Relaxed surfaces of LiTiW3N16Si8 (P63/mmc)

Miller indices refer to the conventional cell with roughly a = 5.8 Å, c = 20.9 Å. A slab's termination, or an adsorbate's site, needn't be the most stable one. Unless it was free, the lattice is the bulk crystal's, which may come from another functional.

A (10-11) slab (10 Li, 160 N, 80 Si, 10 Ti and 30 W atoms), relaxed in r2SCAN with the first 103 atoms held:
290
Lattice="5.8004 0 0 2.9002 21.4404 0 0 0 41.5991" pbc="T T F"
N 2.9 14.818 16.611
N 5.8 14.867 16.621
Si 2.9 16.46 17.018
Si 5.8 16.549 17.027
W 2.9 2.712 17.139
Ti 5.8 2.712 17.137
N 2.9 9.861 17.138
W 4.349 13.432 17.138
W 7.252 13.432 17.138
N 1.43 6.316 17.156
N 4.371 6.316 17.156
N 5.8 9.82 17.152
Si 4.361 21.12 17.274
Si 7.24 21.12 17.274
N 1.452 1.326 17.665
N 4.349 1.326 17.665
N 2.9 20.355 17.92
N 5.8 20.385 17.951
Si 1.461 10.207 18.076
Si 4.34 10.207 18.076
N 1.452 3.706 18.238
N 4.349 3.706 18.238
Li 5.8 7.778 18.358
N 4.349 11.85 18.477
N 7.252 11.85 18.477
Si 1.461 5.349 18.64
Si 4.34 5.349 18.64
N 2.9 16.611 18.764
N 5.8 16.641 18.796
N 4.349 14.23 19.051
N 7.252 14.23 19.051
Si 4.34 15.876 19.442
Si 7.261 15.876 19.442
W 1.452 2.124 19.578
W 4.349 2.124 19.578
N 2.9 5.695 19.578
N 5.8 5.736 19.564
N 1.43 9.24 19.559
N 4.371 9.24 19.559
W 2.9 12.844 19.577
Ti 5.8 12.844 19.579
Si 2.9 20.448 19.689
Si 5.8 20.536 19.697
N 2.9 0.738 20.104
N 5.8 0.689 20.094
N 4.371 19.758 20.396
N 7.23 19.758 20.396
Si 2.9 9.531 20.503
Si 5.8 9.614 20.535
N 2.9 3.118 20.678
N 5.8 3.166 20.691
Li 5.8 17.91 20.8
N 2.9 11.213 20.908
N 5.8 11.261 20.921
Si 2.9 4.765 21.064
Si 5.8 4.848 21.096
N 4.371 16.061 21.203
N 7.23 16.061 21.203
N 5.8 13.641 21.495
N 2.9 13.69 21.505
Si 5.8 15.283 21.902
Si 2.9 15.372 21.91
Ti 2.9 1.535 22.02
W 5.8 1.535 22.022
N 1.47 5.139 22.04
N 4.33 5.139 22.04
N 2.9 8.643 22.035
N 5.8 8.684 22.021
W 4.352 12.255 22.021
W 7.249 12.255 22.021
Si 4.34 19.944 22.157
Si 7.261 19.944 22.157
N 1.449 0.149 22.548
N 4.352 0.149 22.548
N 2.9 19.208 22.835
N 5.8 19.178 22.803
Si 1.439 9.03 22.959
Si 4.361 9.03 22.959
N 1.449 2.529 23.122
N 4.352 2.529 23.122
Li 2.9 6.601 23.241
N 1.449 10.673 23.361
N 4.352 10.673 23.361
Si 1.439 4.172 23.523
Si 4.361 4.172 23.523
N 5.8 15.434 23.648
N 2.9 15.464 23.679
N 4.352 13.053 23.934
N 7.249 13.053 23.934
Si 4.361 14.699 24.325
Si 7.24 14.699 24.325
N 2.9 4.559 24.447
N 1.47 8.063 24.443
N 4.33 8.063 24.443
W 1.449 0.947 24.461
W 4.352 0.947 24.461
N 5.8 4.518 24.462
Ti 2.9 11.667 24.462
W 5.8 11.667 24.461
Si 5.8 19.271 24.572
Si 2.9 19.359 24.581
N 2.9 21.002 24.988
N 5.8 20.953 24.978
N 1.465 5.385 7.851
N 4.334 5.385 7.851
Si 1.459 3.693 7.979
Si 4.341 3.693 7.979
N 1.469 8.283 8.042
N 4.332 8.283 8.042
N 2.9 2.704 8.062
N 5.8 2.728 8.055
Ti 5.8 6.98 8.284
W 2.9 6.885 8.378
Si 1.444 9.223 9.499
Si 4.356 9.223 9.499
Si 5.8 2.16 9.833
Si 2.9 2.176 9.852
N 4.344 10.923 9.925
N 7.256 10.923 9.925
W 1.461 5.259 10.054
W 4.339 5.259 10.054
N 2.9 8.51 10.187
N 5.8 8.569 10.243
N 1.45 1.355 10.411
N 4.35 1.355 10.411
N 2.9 3.785 10.424
N 5.8 3.773 10.428
Si 2.9 11.616 10.701
Si 5.8 11.584 10.698
Li 5.8 19.355 10.691
N 5.8 13.247 11.034
N 2.9 13.284 11.042
N 2.9 5.978 11.324
N 5.8 6.035 11.312
N 4.386 18.191 11.492
N 7.215 18.191 11.492
Si 2.9 7.613 11.657
Si 5.8 7.711 11.723
N 5.8 15.75 11.656
N 2.9 15.741 11.775
W 4.403 14.404 12.045
W 7.198 14.404 12.045
Si 5.8 17.465 12.048
Si 2.9 17.571 11.98
Si 1.446 1.173 12.25
Si 4.354 1.173 12.25
N 5.8 10.85 12.343
Ti 2.9 4.248 12.393
W 5.8 4.257 12.402
N 2.9 10.829 12.358
N 1.478 7.897 12.637
N 4.322 7.897 12.637
N 1.444 2.805 12.751
N 4.356 2.805 12.751
N 2.9 0.397 12.892
N 5.8 0.406 12.907
Si 4.358 11.281 13.2
Si 7.242 11.281 13.2
N 4.341 12.957 13.542
N 7.26 12.957 13.542
N 1.449 5.131 13.554
N 4.351 5.131 13.554
Li 2.9 9.071 13.809
N 5.8 17.597 13.871
N 2.9 17.664 13.901
Si 1.442 6.771 13.974
Si 4.359 6.771 13.974
N 4.357 15.267 14.043
N 7.244 15.267 14.043
Si 4.355 16.942 14.494
Si 7.245 16.942 14.494
Si 2.9 0.295 14.704
Si 5.8 0.383 14.713
W 1.451 3.419 14.73
W 4.349 3.419 14.73
N 1.476 10.41 14.742
N 4.324 10.41 14.742
Ti 2.9 13.967 14.673
W 5.8 13.959 14.658
N 2.9 7.086 14.88
N 5.8 7.053 14.887
N 2.9 1.963 15.175
N 5.8 2.013 15.178
Li 2.903 19.107 15.413
N 4.329 21.033 15.437
N 7.272 21.033 15.437
Si 5.8 10.701 15.639
Si 2.9 10.804 15.686
N 5.8 4.339 15.862
N 2.9 4.386 15.873
N 5.8 12.385 16.028
N 2.9 12.444 16.057
Si 5.8 5.976 16.235
Si 2.9 6.059 16.277
N 4.334 17.159 16.291
N 7.267 17.159 16.291
N 4.332 18.631 25.268
N 7.269 18.631 25.268
Si 2.9 8.43 25.412
Si 5.8 8.353 25.372
N 5.8 1.936 25.552
N 2.9 1.977 25.579
N 5.8 10.035 25.786
N 2.9 10.077 25.805
Li 2.9 16.745 25.94
Si 5.8 3.595 25.955
Si 2.9 3.67 25.992
N 4.328 14.851 26.091
N 7.272 14.851 26.091
N 2.9 12.435 26.391
N 5.8 12.485 26.391
Si 2.9 14.085 26.804
Si 5.8 14.177 26.805
W 2.9 0.359 26.897
Ti 5.8 0.36 26.907
N 1.43 3.929 26.899
N 4.37 3.929 26.899
N 2.9 7.494 26.881
N 5.8 7.464 26.874
W 4.35 11.056 26.916
W 7.251 11.056 26.916
Si 4.354 18.774 27.059
Si 7.246 18.774 27.059
N 4.359 20.456 27.487
N 7.241 20.456 27.487
N 2.9 18.031 27.617
N 5.8 18.086 27.64
Si 1.448 7.814 27.803
Si 4.352 7.814 27.803
N 1.458 1.301 28.038
N 4.342 1.301 28.038
N 1.447 9.46 28.241
N 4.353 9.46 28.241
Li 5.8 5.278 28.292
Si 1.454 2.989 28.434
Si 4.346 2.989 28.434
N 2.9 14.192 28.546
N 5.8 14.215 28.55
N 4.349 11.825 28.843
N 7.252 11.825 28.843
Si 4.355 13.502 29.232
Si 7.246 13.502 29.232
N 2.9 3.35 29.262
N 5.8 3.403 29.267
N 1.411 6.857 29.264
N 4.389 6.857 29.264
W 2.9 10.431 29.343
Ti 5.8 10.432 29.377
Si 2.9 18.012 29.54
Si 5.8 18.128 29.457
W 4.355 21.192 29.513
W 7.245 21.192 29.513
N 2.9 19.813 29.775
N 5.8 19.844 29.829
N 4.39 17.382 29.996
N 7.211 17.382 29.996
Si 2.9 7.106 30.165
Si 5.8 7.158 30.293
N 2.9 0.814 30.416
N 5.8 0.858 30.395
N 2.9 8.791 30.645
N 5.8 8.812 30.733
Li 5.8 16.162 30.787
Si 2.9 2.507 30.874
Si 5.8 2.559 31.002
N 4.376 13.569 30.986
N 7.225 13.569 30.986
N 2.9 11.192 31.279
N 5.8 11.154 31.357
N 2.9 6.23 31.602
Si 2.9 12.904 31.641
N 1.489 2.925 31.703
N 4.311 2.925 31.703
N 5.8 6.214 31.744
Si 5.8 12.841 31.726
W 1.483 9.763 31.838
W 4.317 9.763 31.838
Si 1.514 6.315 32.678
Si 4.286 6.315 32.678
Li 2.9 3.577 33.006
N 1.435 8.015 33.276
N 4.365 8.015 33.276
N 2.9 12.952 33.34
N 5.8 12.899 33.493
N 1.437 10.531 33.933
N 4.363 10.531 33.933
W 5.8 9.134 34.101
Ti 2.9 9.123 34.165
Si 4.276 12.285 34.212
Si 7.325 12.285 34.212
